Relaxed crystal structures

Rb2NaSbCl6 (Fm-3m), relaxed in r2SCAN+rVV10:
{"group": "Fm-3m", "cell": {"a": 10.58}, "sites": [["Rb", "8c", 0.25, 0.25, 0.25], ["Na", "4a", 0, 0, 0], ["Sb", "4b", 0.5, 0.5, 0.5], ["Cl", "24e", 0.2517, 0, 0]]}

K2CuSbCl6 (Fm-3m), relaxed in r2SCAN+rVV10:
{"group": "Fm-3m", "cell": {"a": 10.169}, "sites": [["K", "8c", 0.25, 0.25, 0.25], ["Cu", "4a", 0, 0, 0], ["Sb", "4b", 0.5, 0.5, 0.5], ["Cl", "24e", 0.2406, 0, 0]]}

Cs2SbBrCl6 (Fm-3m), relaxed in r2SCAN+rVV10:
{"group": "Fm-3m", "cell": {"a": 11.049}, "sites": [["Cs", "8c", 0.25, 0.25, 0.25], ["Br", "4a", 0, 0, 0], ["Sb", "4b", 0.5, 0.5, 0.5], ["Cl", "24e", 0.2792, 0, 0]]}

Cs2SbICl6 (Fm-3m), relaxed in r2SCAN+rVV10:
{"group": "Fm-3m", "cell": {"a": 11.361}, "sites": [["Cs", "8c", 0.25, 0.25, 0.25], ["I", "4a", 0, 0, 0], ["Sb", "4b", 0.5, 0.5, 0.5], ["Cl", "24e", 0.2838, 0, 0]]}
